Relaxed crystal structures

Ag4Sn3Se8 (P4132), relaxed in r2SCAN+rVV10:
{"group": "P4_132", "cell": {"a": 11.192}, "sites": [["Ag", "4a", 0.375, 0.375, 0.375], ["Ag", "12d", 0.125, 0.8644, 0.1144], ["Sn", "12d", 0.125, 0.12, 0.37], ["Se", "8c", 0.6273, 0.6273, 0.6273], ["Se", "24e", 0.8891, 0.8658, 0.6172]]}

Ag4SnSe5 (P21/c), relaxed in r2SCAN+rVV10:
{"group": "P2_1/c", "cell": {"a": 15.149, "b": 7.421, "c": 8.447, "beta": 94.58}, "sites": [["Ag", "4e", 0.1518, 0.0484, 0.8803], ["Ag", "4e", -0.0112, 0.4114, 0.8382], ["Ag", "4e", 0.4748, 0.4916, 0.655], ["Ag", "4e", 0.3831, 0.6702, 0.174], ["Sn", "4e", 0.2144, -0.0328, 0.3464], ["Se", "4e", 0.0836, -0.0948, 0.1447], ["Se", "4e", 0.1393, 0.1392, 0.5614], ["Se", "4e", 0.3164, 0.2785, 0.7413], ["Se", "4e", 0.2978, 0.6795, 0.4246], ["Se", "4e", 0.453, 0.1948, 0.4219]]}

Ag3BiSe3 (P-31m), relaxed in r2SCAN+rVV10:
{"group": "P-31m", "cell": {"a": 7.392, "c": 7.096}, "sites": [["Ag", "6k", 0.3435, 0, 0.3908], ["Bi", "2c", "1/3", "2/3", 0], ["Se", "6k", 0.3249, 0, 0.7785]]}
